Relaxed structures: R3m MoS2(0001) on Fm-3m HfO2(111)

4 cells of MoS2(0001) on 3 of HfO2(111), with [11-20] along [1-21]; the film is strained by −2.9% and −2.9% in the plane and +1.8% along its normal. The learned potential PET-MAD placed the film on the substrate, for up to three pairs of terminations. DFT then relaxed up to 6 Å on each side of the interface, with the rest of the substrate held and the rest of the film rigid, and the same atoms of each slab alone.

The strained slab of R3m MoS2(0001) alone (16 Mo and 32 S atoms), relaxed in r2SCAN+rVV10:
48
Lattice="0 6.1702 0 -5.3435 -3.0851 0 0 0 35.84" pbc="T T F"
S -4.401 0.445 6.982
S -1.729 1.987 6.982
S -4.401 3.53 6.981
S -1.728 5.073 6.982
Mo -3.511 -1.1 8.564
Mo -0.84 0.443 8.565
Mo -3.511 1.985 8.564
Mo -0.84 3.528 8.564
S -4.401 0.444 10.146
S -1.73 1.987 10.146
S -4.401 3.529 10.146
S -1.73 5.071 10.146
S -5.29 -1.097 13.182
S -2.618 0.446 13.182
S -5.29 1.988 13.182
S -2.618 3.531 13.182
Mo -4.399 0.446 14.765
Mo -1.728 1.988 14.765
Mo -4.399 3.531 14.765
Mo -1.728 5.073 14.765
S -5.29 -1.097 16.347
S -2.618 0.446 16.347
S -5.29 1.988 16.347
S -2.618 3.531 16.347
S -3.509 -1.097 19.495
S -0.837 0.446 19.495
S -3.509 1.988 19.495
S -0.837 3.531 19.495
Mo -5.29 -1.097 21.077
Mo -2.618 0.446 21.077
Mo -5.29 1.988 21.077
Mo -2.618 3.531 21.077
S -3.509 -1.097 22.659
S -0.837 0.446 22.659
S -3.509 1.988 22.659
S -0.837 3.531 22.659
S -4.405 0.45 25.693
S -1.733 1.993 25.693
S -4.405 3.535 25.693
S -1.733 5.078 25.693
Mo -3.515 -1.094 27.274
Mo -0.844 0.448 27.274
Mo -3.515 1.991 27.274
Mo -0.844 3.534 27.274
S -4.405 0.45 28.859
S -1.733 1.993 28.859
S -4.405 3.535 28.859
S -1.733 5.078 28.859
